Relaxed point defects in BeAl2SiN4 (I-42m)

Each is one defect in a periodic cell, named by the atoms that it adds and removes. Nearby atoms may have rearranged, and its site needn't be the most stable one. Unless it was free, the lattice is the bulk crystal's, which may come from another functional.

Be in place of one N atom (Al24Be13N47Si12, charge +5), loosely relaxed in r2SCAN:
96
Lattice="-6.3304 -6.3304 -4.2229 6.3304 -6.3304 -4.2229 4.2203 -4.2203 8.4458" pbc="T T T"
Al -0.191 -10.337 -6.612
N 3.24 -9.418 -5.263
N -1.01 -9.52 -5.217
Si 0.014 -8.457 -4.251
Si 4.276 -8.386 -4.257
Be 2.404 -10.257 -4.192
N 5.273 -9.45 -3.284
N 3.208 -7.394 -3.277
N 1.01 -5.274 -3.265
N 5.239 -5.268 -3.29
N -3.182 -5.214 -3.267
N 3.102 -11.546 -3.242
N 1.109 -9.557 -3.235
N -1.01 -7.467 -3.247
Al -4.011 -6.523 -2.394
Be 2.093 -10.568 -2.211
Al 6.363 -8.454 -2.159
Al 4.203 -6.301 -2.153
Al -2.085 -4.203 -2.153
Al 2.09 -12.811 -2.143
Al -0.15 -10.574 -2.125
Al 4.377 -10.538 -2.134
Al -2.115 -8.472 -2.13
Al 2.115 -8.285 -2.12
Al -0.027 -6.324 -2.129
Al 2.083 -4.247 -2.146
N 1.166 -11.502 -1.162
N 3.061 -9.604 -1.122
N 5.281 -7.38 -1.065
N 3.134 -13.774 -1.011
N 5.314 -11.604 -1.007
N -1.108 -9.521 -0.998
N -3.191 -7.332 -0.998
N 1.048 -7.345 -0.995
N -1.117 -5.295 -1.007
N 3.128 -5.311 -1.016
N 1.07 -3.158 -1.031
Be 4.205 -12.63 -0.075
Si 2.1 -2.158 -0.063
Si 2.088 -10.571 0.046
Si 6.34 -10.566 -0.024
Be 4.15 -8.511 0.008
Be -0.02 -8.436 -0.029
Si -2.12 -6.312 -0.035
Si 2.092 -6.324 -0.019
Be 0.018 -4.226 -0.042
Be 4.151 -4.241 -0.048
Si 6.026 -6.628 0.213
N 5.257 -9.545 0.939
N 3.13 -7.4 0.939
N 1.061 -1.09 0.926
N 5.34 -13.739 0.952
N 3.121 -11.61 0.962
N 7.358 -11.575 0.958
N 1.065 -9.539 0.958
N 7.311 -7.414 0.951
N -1.131 -7.329 0.962
N 1.075 -5.306 0.96
N 5.245 -5.343 0.956
N 3.125 -3.147 0.961
Al 2.062 -12.664 2.095
Al 6.345 -12.636 2.07
Al -0.016 -10.568 2.087
Al 4.206 -10.586 2.099
Al 8.446 -10.558 2.069
Al -2.104 -8.462 2.076
Al 2.093 -8.466 2.092
Al 6.274 -8.536 2.135
Al 0.01 -6.35 2.074
Al 2.094 -4.233 2.086
Al 4.124 -6.382 2.152
N 5.248 -11.669 3.22
N 1.024 -11.643 3.223
N -1.025 -9.474 3.205
N 3.182 -9.498 3.206
N 7.399 -9.503 3.205
N 1.031 -7.419 3.195
N 5.23 -7.44 3.21
N 3.17 -5.247 3.218
N 1.015 -3.197 3.206
Be 2.157 -10.586 4.148
Be 6.314 -10.559 4.2
Be -2.102 -10.549 4.15
Si 4.193 -8.472 4.21
Si 8.396 -8.462 4.167
Si 0.009 -8.441 4.159
Be 2.097 -6.339 4.198
Si 4.196 -4.234 4.207
Be 2.1 -2.183 4.168
Be 6.223 -6.429 4.256
N 3.188 -7.413 5.169
N 7.395 -7.424 5.17
N 5.257 -5.266 5.16
N 3.182 -3.189 5.175
Al 4.218 -6.34 6.292
N 3.165 -5.28 7.412

Be in place of one N atom (Al24Be13N47Si12, charge -1), loosely relaxed in r2SCAN:
96
Lattice="-6.3304 -6.3304 -4.2229 6.3304 -6.3304 -4.2229 4.2203 -4.2203 8.4458" pbc="T T T"
N -0.988 -11.567 -7.388
Al 0.264 -10.62 -6.151
N -0.997 -9.497 -5.185
N 3.275 -9.302 -5.236
Be 1.562 -11.724 -4.734
Be 2.121 -10.038 -4.221
Si -0.013 -8.412 -4.22
Si 4.278 -8.352 -4.219
Be 2.123 -6.338 -4.206
N 3.057 -11.637 -3.368
N -3.135 -5.252 -3.355
N -1.059 -7.391 -3.253
N 5.24 -9.451 -3.243
N 3.225 -7.372 -3.206
N 1.009 -5.263 -3.239
N 1.018 -9.301 -3.142
Al -4.189 -6.374 -2.277
Al 0.016 -10.571 -2.179
Al 4.16 -10.549 -2.177
Al 2.059 -12.702 -2.134
Al -2.101 -8.473 -2.145
Al 2.13 -8.362 -2.051
Al 6.331 -8.415 -2.103
Al -0.027 -6.328 -2.114
Al 4.263 -6.3 -2.076
Al -2.171 -4.211 -2.115
Al 2.109 -4.245 -2.133
N 3.142 -13.752 -1
N 1.071 -11.597 -1.009
N 5.262 -11.561 -1.034
N -1.072 -9.545 -1.014
N 3.113 -9.542 -0.998
N -3.129 -7.412 -1.032
N 5.236 -7.42 -0.954
N 1.061 -7.318 -0.958
N -1.119 -5.291 -1.004
N 3.129 -5.301 -0.984
N 1.07 -3.17 -1.028
Si -2.148 -6.346 -0.062
Si 2.17 -14.796 0.037
Be 4.217 -12.682 -0.014
Si 2.094 -10.577 -0.016
Si 6.301 -10.542 -0.026
Be 4.195 -8.464 0.004
Be 8.415 -8.467 -0.003
Be -0.013 -8.449 -0.021
Si 2.101 -6.309 0.015
Be -0.018 -4.21 -0.017
Be 4.221 -4.244 0.016
Si 2.109 -2.155 -0.047
Si 6.267 -6.402 0.082
N 1.075 -1.141 0.907
N 5.326 -13.73 0.952
N 3.125 -11.6 0.977
N 7.338 -11.553 0.964
N 1.072 -9.54 0.971
N 5.281 -9.545 0.992
N 3.107 -7.366 0.992
N -1.117 -7.34 0.965
N 1.066 -5.281 0.985
N 3.128 -3.157 0.969
N 7.334 -7.492 1.063
N 5.196 -5.332 1.051
Al 2.145 -12.719 2.11
Al 6.315 -12.637 2.086
Al 0 -10.575 2.097
Al 4.199 -10.565 2.095
Al 8.444 -10.545 2.096
Al -2.112 -8.444 2.093
Al 2.086 -8.45 2.097
Al -0.027 -6.314 2.084
Al 2.101 -4.216 2.111
Al 6.311 -8.512 2.174
Al 4.172 -6.36 2.152
N 1.031 -11.674 3.199
N 5.238 -11.62 3.228
N -1.013 -9.463 3.203
N 3.189 -9.47 3.205
N 1.016 -7.389 3.195
N 1.012 -3.193 3.221
N 7.443 -9.503 3.283
N 5.228 -7.441 3.254
N 3.163 -5.25 3.252
Be -2.074 -10.529 4.219
Be 2.114 -10.548 4.18
Si 4.191 -8.456 4.229
Si 0.006 -8.428 4.188
Be 6.33 -6.351 4.213
Be 2.086 -6.318 4.213
Si 4.225 -4.228 4.205
N 3.166 -7.416 5.207
N 7.43 -7.444 5.208
N 5.248 -5.265 5.191
N 3.202 -3.201 5.194
Al 4.212 -6.335 6.318
N 3.191 -5.246 7.448

Be in place of one N atom (Al24Be13N47Si12, charge -3), loosely relaxed in r2SCAN:
96
Lattice="-6.3304 -6.3304 -4.2229 6.3304 -6.3304 -4.2229 4.2203 -4.2203 8.4458" pbc="T T T"
Al 0.191 -10.792 -6.399
N -0.925 -9.539 -5.155
N 3.221 -9.432 -5.2
Si 0.29 -12.889 -4.655
Be -0.278 -11.016 -4.258
Be 2.094 -14.74 -4.232
Be 2.098 -10.52 -4.189
Si 0.038 -8.408 -4.192
Si 4.245 -8.409 -4.211
Be -2.098 -6.335 -4.226
Be 2.149 -6.335 -4.213
N 5.285 -9.461 -3.264
N -3.127 -5.275 -3.293
N 5.226 -5.248 -3.346
N 3.223 -11.606 -3.232
N -1.023 -7.402 -3.232
N 3.239 -7.372 -3.204
N 1.029 -5.255 -3.244
N 1.027 -9.373 -3.139
N -1.279 -11.288 -3.025
Al 2.048 -12.637 -2.196
Al 4.244 -10.516 -2.122
Al -2.118 -8.411 -2.099
Al 2.167 -8.387 -2.069
Al 6.397 -8.396 -2.12
Al -4.368 -6.293 -2.118
Al 0.006 -6.326 -2.101
Al -2.135 -4.236 -2.108
Al 2.126 -4.244 -2.134
Al -0.013 -10.482 -1.999
Al 4.367 -6.275 -2.009
N 3.111 -13.707 -1.027
N 1.068 -11.585 -0.967
N 5.306 -11.554 -0.996
N 3.114 -9.56 -0.975
N 5.177 -7.595 -0.995
N -3.092 -7.313 -1
N 1.094 -7.334 -0.956
N -1.061 -5.283 -0.989
N 3.129 -5.283 -0.965
N 1.095 -3.164 -1.038
N -1.086 -9.445 -0.892
Si 2.094 -2.1 -0.053
Be 0.008 -12.661 0.004
Be 4.223 -12.67 -0.023
Si 2.114 -10.578 0.016
Si -2.115 -10.53 0.032
Si 6.33 -10.545 0
Be 4.214 -8.495 -0.003
Be -0.009 -8.404 0.04
Si -2.102 -6.306 -0.008
Si 2.124 -6.315 0.023
Be 0.004 -4.2 -0.01
Be 4.038 -4.186 0.118
N 1.058 -1.099 0.826
N 5.292 -13.692 0.917
N 1.099 -13.756 0.985
N -1.073 -11.578 0.995
N 3.149 -11.607 1
N 7.343 -11.58 0.998
N 5.289 -9.557 1.005
N -3.136 -9.515 1.011
N 1.107 -9.526 1.003
N 7.379 -7.466 1.015
N -1.074 -7.322 1.009
N 3.142 -7.337 1.017
N 1.097 -5.288 1.005
N 3.071 -3.07 1.007
Al 2.187 -12.747 2.125
Al 6.315 -12.694 2.11
Al 0.027 -10.563 2.115
Al 4.229 -10.573 2.118
Al 8.42 -10.539 2.11
Al -2.115 -8.413 2.112
Al 2.125 -8.431 2.123
Al 6.308 -8.444 2.097
Al 0.008 -6.312 2.131
Al 4.227 -6.268 2.119
Al 2.115 -4.212 2.138
N 1.08 -11.676 3.195
N 5.269 -11.634 3.243
N -1.004 -9.453 3.196
N 3.218 -9.469 3.221
N 7.375 -9.475 3.227
N 1.038 -7.409 3.236
N 5.242 -7.398 3.233
N 1.038 -3.218 3.238
N 3.172 -5.239 3.294
Be -2.103 -10.544 4.187
Si 0.003 -8.458 4.24
Si 4.223 -8.437 4.219
Si 8.436 -8.439 4.177
Be 2.103 -6.318 4.237
N 3.192 -7.423 5.213
Al 4.217 -6.336 6.328
N 3.135 -5.295 7.422

Be in place of one N atom (Al24Be13N47Si12, charge +2, atomic moments summing to 0.5 μB), relaxed in r2SCAN:
96
Lattice="-6.3304 -6.3304 -4.2229 6.3304 -6.3304 -4.2229 4.2203 -4.2203 8.4458" pbc="T T T"
Al 0.13 -10.683 -6.493
N -0.894 -9.564 -5.191
N 3.199 -9.464 -5.212
Be -0.076 -10.617 -4.171
Si 4.242 -8.423 -4.224
Si 0.023 -8.343 -4.232
Be 2.36 -10.393 -4.086
N 0.98 -9.56 -3.267
N 5.234 -5.286 -3.264
N -3.129 -5.236 -3.299
N -1.047 -11.571 -3.171
N 3.177 -11.605 -3.245
N 5.245 -9.466 -3.24
N -1.019 -7.417 -3.234
N 3.172 -7.435 -3.231
N 1.027 -5.252 -3.237
Al -4.226 -6.285 -2.234
Al 2.111 -12.66 -2.106
Al 4.246 -10.546 -2.094
Al -2.142 -8.416 -2.107
Al 2.115 -8.45 -2.081
Al 6.337 -8.447 -2.127
Al 0 -6.315 -2.103
Al 4.206 -6.334 -2.119
Al -2.092 -4.217 -2.135
Al 2.1 -4.223 -2.119
Al -0.019 -10.554 -1.903
N 3.139 -13.743 -0.991
N 5.31 -11.575 -0.991
N 3.13 -9.547 -0.982
N 1.073 -7.371 -0.992
N 5.275 -7.384 -0.995
N -3.196 -7.295 -1.013
N -1.088 -5.294 -0.993
N 3.127 -5.309 -0.984
N 1.08 -3.143 -0.999
N 1.102 -11.605 -0.942
N -1.12 -9.477 -0.949
Be 4.236 -12.659 -0.012
Si 2.131 -10.571 0.037
Si 6.336 -10.548 -0.003
Be 4.21 -8.461 0.011
Be -0.016 -8.419 0.026
Be 8.428 -8.438 -0.012
Si 6.264 -6.419 0.034
Si -2.118 -6.315 -0.019
Si 2.098 -6.34 0.007
Be 4.039 -4.252 0.039
Be 0.002 -4.218 -0.007
Si 2.109 -2.12 -0.023
N 5.336 -13.721 0.942
N -1.084 -11.57 0.985
N 3.165 -11.603 1.011
N 7.361 -11.572 0.985
N -3.158 -9.501 0.993
N 1.095 -9.529 0.99
N 5.306 -9.518 0.98
N 7.351 -7.357 0.993
N -1.105 -7.337 0.981
N 3.151 -7.35 0.984
N 1.081 -5.302 0.98
N 3.128 -3.141 0.988
N 1.073 -1.102 0.954
Al 2.151 -12.712 2.112
Al 6.34 -12.655 2.09
Al 0.019 -10.566 2.111
Al 4.236 -10.539 2.102
Al 8.434 -10.543 2.109
Al 6.322 -8.453 2.125
Al -2.107 -8.439 2.111
Al 2.12 -8.44 2.106
Al -0.003 -6.326 2.103
Al 2.091 -4.223 2.121
Al 4.188 -6.335 2.156
N 1.067 -11.671 3.226
N 5.272 -11.62 3.232
N -1.011 -9.472 3.223
N 3.213 -9.466 3.221
N 7.408 -9.47 3.24
N 1.045 -7.399 3.207
N 5.256 -7.404 3.239
N 3.183 -5.231 3.248
N 1.024 -3.182 3.233
Be 2.13 -10.536 4.19
Be 6.34 -10.53 4.227
Si 0.033 -8.434 4.182
Si 4.222 -8.438 4.222
Si 8.441 -8.445 4.212
Be 2.108 -6.322 4.219
Be 6.333 -6.348 4.253
Si 4.192 -4.207 4.254
N 3.198 -7.404 5.201
N 7.432 -7.434 5.228
Al 4.221 -6.329 6.325
N 3.135 -5.302 7.445
Be 4.225 -4.238 8.414

Be in place of one N atom (Al24Be13N47Si12, charge +4, atomic moments summing to 0.4 μB), loosely relaxed in r2SCAN:
96
Lattice="-6.3304 -6.3304 -4.2229 6.3304 -6.3304 -4.2229 4.2203 -4.2203 8.4458" pbc="T T T"
Al -0.102 -10.434 -6.612
N -0.938 -9.531 -5.181
N 3.208 -9.449 -5.2
Be -0.084 -10.533 -4.173
Si 4.256 -8.412 -4.219
Si 0.028 -8.298 -4.23
Be 2.421 -10.342 -4.045
N -0.955 -11.6 -3.257
N 3.173 -11.607 -3.251
N 0.977 -9.557 -3.291
N 5.225 -5.286 -3.272
N 5.248 -9.47 -3.24
N -1.025 -7.406 -3.228
N 3.174 -7.433 -3.232
N 1.026 -5.251 -3.24
N -3.186 -5.215 -3.235
Al -4.083 -6.453 -2.277
Al 2.126 -12.658 -2.099
Al 4.253 -10.549 -2.092
Al -2.103 -8.456 -2.105
Al 6.344 -8.475 -2.135
Al 2.122 -8.434 -2.073
Al 0.004 -6.307 -2.095
Al 4.188 -6.33 -2.13
Al -2.086 -4.203 -2.11
Al 2.089 -4.224 -2.119
Al 0.018 -10.562 -1.904
N 3.141 -13.745 -0.985
N 5.309 -11.582 -0.987
N -1.095 -9.503 -0.956
N 3.127 -9.549 -0.989
N 1.072 -7.371 -0.992
N 5.281 -7.384 -1.027
N -3.161 -7.343 -0.987
N -1.088 -5.296 -0.988
N 3.129 -5.307 -0.987
N 1.077 -3.141 -0.993
N 1.112 -11.616 -0.942
Be 4.223 -12.622 -0.036
Si 2.127 -10.566 0.036
Si 6.34 -10.555 -0.002
Be 4.172 -8.498 0.025
Be -0.003 -8.421 0.027
Si -2.099 -6.318 -0.006
Si 2.095 -6.34 0.005
Be 0.002 -4.224 -0.003
Be 4.012 -4.23 -0.005
Si 2.102 -2.128 -0.027
Si 6.188 -6.582 0.12
N 5.353 -13.72 0.964
N -1.076 -11.577 0.988
N 3.161 -11.601 1.011
N 7.368 -11.573 0.983
N -3.144 -9.514 0.991
N 1.095 -9.528 0.989
N 5.301 -9.513 0.974
N 3.161 -7.354 0.976
N 7.373 -7.383 0.995
N -1.096 -7.343 0.986
N 1.084 -5.306 0.981
N 3.132 -3.141 0.984
N 1.065 -1.086 0.97
Al 2.087 -12.65 2.099
Al 6.359 -12.639 2.105
Al 8.447 -10.552 2.105
Al 0.005 -10.549 2.11
Al 4.226 -10.53 2.101
Al 6.313 -8.486 2.15
Al -2.103 -8.441 2.108
Al 2.115 -8.441 2.108
Al 0.004 -6.33 2.105
Al 2.094 -4.231 2.118
Al 4.18 -6.351 2.161
N 1.047 -11.643 3.248
N 5.273 -11.606 3.224
N -1.017 -9.466 3.237
N 3.197 -9.468 3.234
N 7.41 -9.484 3.238
N 1.044 -7.405 3.219
N 5.258 -7.407 3.233
N 3.203 -5.229 3.231
N 1.03 -3.188 3.234
Be 2.135 -10.539 4.191
Be 6.338 -10.53 4.232
Si 0.025 -8.43 4.181
Si 4.216 -8.439 4.228
Si 8.414 -8.439 4.19
Be 2.11 -6.332 4.223
Be 2.123 -2.156 4.214
Be 6.326 -6.344 4.253
Si 4.207 -4.219 4.252
N 3.194 -7.405 5.204
N 7.428 -7.433 5.229
Al 4.221 -6.328 6.326
N 3.149 -5.293 7.453
Be 4.224 -4.231 8.403

Be in place of one N atom (Al24Be13N47Si12, charge -2, atomic moments summing to 0.4 μB), loosely relaxed in r2SCAN:
96
Lattice="-6.3304 -6.3304 -4.2229 6.3304 -6.3304 -4.2229 4.2203 -4.2203 8.4458" pbc="T T T"
Al 0.213 -10.762 -6.359
N -0.934 -9.552 -5.153
N 3.237 -9.421 -5.21
Si 0.238 -12.894 -4.691
Be 2.093 -14.726 -4.241
Be -0.281 -10.952 -4.241
Be 2.163 -10.476 -4.247
Si 0.035 -8.415 -4.196
Si 4.252 -8.406 -4.218
Be 2.139 -6.328 -4.22
N 5.279 -9.466 -3.268
N -3.147 -5.278 -3.284
N 5.252 -5.254 -3.296
N 3.202 -11.601 -3.246
N 1.016 -9.434 -3.164
N -1.018 -7.414 -3.232
N 3.215 -7.384 -3.22
N 1.03 -5.256 -3.246
N -1.241 -11.299 -3.017
Al 2.071 -12.638 -2.166
Al 4.239 -10.521 -2.124
Al -2.117 -8.421 -2.098
Al 2.151 -8.414 -2.08
Al 6.387 -8.406 -2.139
Al -4.337 -6.326 -2.11
Al 0.006 -6.326 -2.104
Al -2.131 -4.236 -2.115
Al 2.123 -4.242 -2.131
Al -0.02 -10.477 -1.952
Al 4.307 -6.3 -2.043
N 3.12 -13.717 -1.015
N 1.076 -11.587 -0.957
N 5.303 -11.556 -0.994
N 3.115 -9.562 -0.976
N 5.161 -7.58 -1.018
N -3.097 -7.327 -0.997
N 1.092 -7.344 -0.967
N -1.068 -5.29 -0.993
N 3.13 -5.287 -0.962
N 1.092 -3.164 -1.035
N -1.093 -9.439 -0.878
Si 2.098 -2.106 -0.055
Si 2.122 -14.775 -0.023
Be 0.007 -12.666 0.01
Be 4.23 -12.672 -0.015
Si 2.121 -10.579 0.025
Si -2.125 -10.528 0.039
Si 6.328 -10.541 0.001
Be 4.205 -8.488 -0.004
Be -0.011 -8.402 0.046
Si -2.107 -6.308 -0.009
Si 2.119 -6.323 0.021
Be 0.003 -4.207 -0.016
Be 4.028 -4.194 0.128
N 1.068 -1.096 0.83
N 5.302 -13.714 0.926
N 1.105 -13.761 0.992
N -1.077 -11.577 0.996
N 3.156 -11.609 1.007
N 7.341 -11.576 0.997
N -3.147 -9.508 1.011
N 1.109 -9.528 1.005
N 5.296 -9.543 1.007
N 7.36 -7.387 0.986
N -1.08 -7.318 1.011
N 3.147 -7.337 1.014
N 1.094 -5.293 1.001
N 3.072 -3.082 1.01
Al 2.183 -12.746 2.126
Al 6.32 -12.692 2.106
Al 0.027 -10.566 2.115
Al 4.233 -10.565 2.12
Al 8.42 -10.539 2.109
Al -2.111 -8.418 2.111
Al 2.129 -8.431 2.122
Al 6.319 -8.419 2.089
Al 0.007 -6.312 2.13
Al 4.231 -6.271 2.124
Al 2.105 -4.213 2.141
N 1.082 -11.678 3.199
N 5.263 -11.642 3.242
N -1.003 -9.456 3.198
N 3.215 -9.471 3.227
N 7.392 -9.46 3.226
N 1.042 -7.407 3.233
N 5.247 -7.396 3.236
N 1.03 -3.204 3.239
N 3.172 -5.235 3.289
Be 2.119 -10.555 4.218
Be -2.093 -10.547 4.186
Si 0.013 -8.454 4.223
Si 4.224 -8.436 4.218
Be 2.105 -6.318 4.235
N 3.192 -7.422 5.211
Al 4.216 -6.335 6.328
N 3.141 -5.286 7.427

Be in place of one Si atom (Al24Be13N48Si11, charge -2), loosely relaxed in r2SCAN:
96
Lattice="-6.3304 -6.3304 -4.2229 6.3304 -6.3304 -4.2229 4.2203 -4.2203 8.4458" pbc="T T T"
Be -0.002 -12.656 -8.426
Al 0.02 -10.58 -6.294
N 1.067 -11.593 -5.214
N -1.028 -9.453 -5.22
N 3.211 -9.452 -5.222
Be 2.068 -10.593 -4.258
Be 2.069 -14.728 -4.191
Si 0.001 -8.448 -4.227
Si 4.224 -8.436 -4.218
Be -2.117 -6.329 -4.22
N 1.069 -13.727 -3.236
N -1.067 -11.592 -3.236
N 3.21 -11.635 -3.231
N 1.026 -9.453 -3.233
N 5.258 -9.468 -3.242
N -5.25 -7.407 -3.228
N -1.027 -7.413 -3.24
N 3.192 -7.405 -3.241
N -3.188 -5.254 -3.243
N 1.022 -5.242 -3.237
N 5.244 -5.243 -3.227
Al 2.082 -12.681 -2.155
Al -0.02 -10.58 -2.157
Al 4.22 -10.545 -2.117
Al -2.109 -8.445 -2.11
Al 2.115 -8.442 -2.119
Al 6.311 -8.41 -2.068
Al 4.251 -6.35 -2.07
Al -4.249 -6.309 -2.068
Al 0 -6.333 -2.117
Al -2.116 -4.223 -2.113
Al 2.113 -4.221 -2.111
N 3.142 -13.738 -0.983
N 1.079 -11.582 -0.997
N 5.304 -11.575 -0.989
N -1.075 -9.521 -0.984
N 3.124 -9.536 -0.997
N -3.12 -7.356 -0.996
N 1.082 -7.357 -0.991
N 5.265 -7.397 -0.99
N -1.079 -5.304 -0.993
N 3.122 -5.303 -0.997
N 1.083 -3.13 -0.992
Si 2.113 -14.771 0
Be 4.216 -12.668 -0.002
Si 2.102 -10.556 -0.015
Si 6.332 -10.543 -0.001
Be -0.004 -8.448 -0.008
Be 4.263 -8.396 -0.039
Si -2.116 -6.329 -0.002
Si 2.116 -6.33 -0.004
Be 6.33 -6.33 -0.002
Be 4.262 -4.26 0.035
Be -0.002 -4.211 0.005
Si 2.103 -2.103 0.013
N 5.3 -13.739 0.982
N 3.129 -11.575 0.987
N 7.358 -11.578 0.989
N -3.119 -9.539 0.995
N 1.081 -9.528 0.988
N 5.306 -9.536 0.992
N -1.08 -7.355 0.989
N 3.122 -7.356 0.99
N 1.083 -5.303 0.987
N 3.125 -3.124 0.994
Al 2.111 -12.665 2.112
Al 6.329 -12.665 2.111
Al -0.003 -10.551 2.109
Al 4.223 -10.548 2.103
Al 8.439 -10.543 2.112
Al -2.117 -8.436 2.111
Al 2.114 -8.438 2.104
Al 6.355 -8.41 2.068
Al -0.001 -6.326 2.112
Al 4.251 -6.309 2.064
Al 2.114 -4.218 2.113
N 1.02 -11.634 3.232
N 5.244 -11.632 3.23
N -1.026 -9.464 3.233
N 3.192 -9.468 3.23
N 7.41 -9.47 3.241
N 1.026 -7.416 3.232
N 5.245 -7.416 3.223
N 3.192 -5.256 3.239
N 1.028 -3.207 3.23
Be 6.343 -10.548 4.219
Si -0.002 -8.441 4.23
Si 4.225 -8.436 4.209
Be 2.118 -6.324 4.218
Be 6.333 -6.334 4.201
Si 4.225 -4.224 4.215
N 3.197 -7.416 5.209
N 7.41 -7.412 5.21
N 5.252 -5.254 5.209
Al 4.217 -6.327 6.333
N 3.142 -5.297 7.458

Be in place of one Si atom (Al24Be13N48Si11, charge -1, atomic moments summing to 0.7 μB), loosely relaxed in r2SCAN:
96
Lattice="-6.3304 -6.3304 -4.2229 6.3304 -6.3304 -4.2229 4.2203 -4.2203 8.4458" pbc="T T T"
Be 0.002 -12.657 -8.433
N -1.079 -11.57 -7.447
Al 0.021 -10.553 -6.307
N 1.065 -11.579 -5.212
N -1.024 -9.447 -5.216
N 3.207 -9.45 -5.216
Be 2.075 -10.569 -4.264
Be 0.013 -12.521 -4.222
Be -2.076 -10.568 -4.184
Si -4.224 -8.432 -4.212
Si -0.001 -8.436 -4.222
Si 4.231 -8.436 -4.218
Be -2.119 -6.323 -4.216
N -1.066 -11.585 -3.246
N 3.201 -11.636 -3.236
N -3.203 -9.455 -3.229
N 5.257 -9.471 -3.238
N 1.023 -9.449 -3.232
N -5.25 -7.406 -3.225
N -1.031 -7.406 -3.236
N 3.208 -7.409 -3.221
N -3.193 -5.248 -3.239
N 1.025 -5.243 -3.236
Al 2.083 -12.661 -2.155
Al -0.021 -10.56 -2.146
Al 4.22 -10.55 -2.116
Al -2.112 -8.438 -2.11
Al 2.112 -8.441 -2.111
Al 6.344 -8.441 -2.088
Al -4.244 -6.308 -2.074
Al -0.001 -6.329 -2.113
Al 4.246 -6.319 -2.074
Al -2.113 -4.219 -2.113
Al 2.111 -4.219 -2.108
N 3.124 -13.744 -0.999
N 1.072 -11.584 -1.006
N 5.302 -11.579 -0.993
N -1.08 -9.521 -0.985
N 3.123 -9.54 -0.995
N 5.248 -7.452 -0.99
N -3.126 -7.355 -0.993
N 1.08 -7.359 -0.99
N -1.081 -5.302 -0.99
N 3.128 -5.304 -0.989
N 1.084 -3.132 -0.987
Be 4.214 -12.657 -0.007
Si 2.098 -10.562 -0.012
Si 6.332 -10.555 -0.003
Be -0.003 -8.448 -0.005
Be 4.238 -8.434 -0.014
Be 8.423 -8.429 0.015
Si -2.112 -6.332 -0.003
Si 2.113 -6.335 -0.002
Be 0.008 -4.218 0
N 5.3 -13.732 0.977
N 3.126 -11.582 0.984
N 7.361 -11.58 0.987
N 1.081 -9.53 0.985
N 5.301 -9.549 0.993
N -1.082 -7.357 0.988
N 3.128 -7.361 0.989
N 7.405 -7.447 0.977
N 1.085 -5.306 0.984
Al 2.105 -12.664 2.114
Al 6.331 -12.658 2.11
Al -0.005 -10.552 2.11
Al 4.214 -10.557 2.109
Al 8.44 -10.548 2.11
Al -2.116 -8.439 2.106
Al 2.112 -8.441 2.105
Al 6.33 -8.442 2.086
Al 0.001 -6.33 2.108
Al 4.25 -6.316 2.068
Al 2.122 -4.23 2.109
N 1.021 -11.631 3.234
N 5.25 -11.63 3.237
N -1.028 -9.463 3.233
N 3.192 -9.468 3.232
N 7.409 -9.475 3.243
N 1.028 -7.415 3.23
N 5.248 -7.418 3.22
N 3.2 -5.262 3.234
N 1.034 -3.219 3.227
Be 6.335 -10.541 4.227
Si -0.001 -8.437 4.224
Si 4.223 -8.437 4.212
Si 8.439 -8.443 4.225
Be 2.123 -6.326 4.214
Be 6.328 -6.337 4.206
Si 4.225 -4.227 4.215
N 3.197 -7.415 5.208
N 7.411 -7.416 5.211
N 5.252 -5.254 5.207
N 3.206 -3.209 5.214
Al 4.221 -6.329 6.332
N 3.143 -5.298 7.459
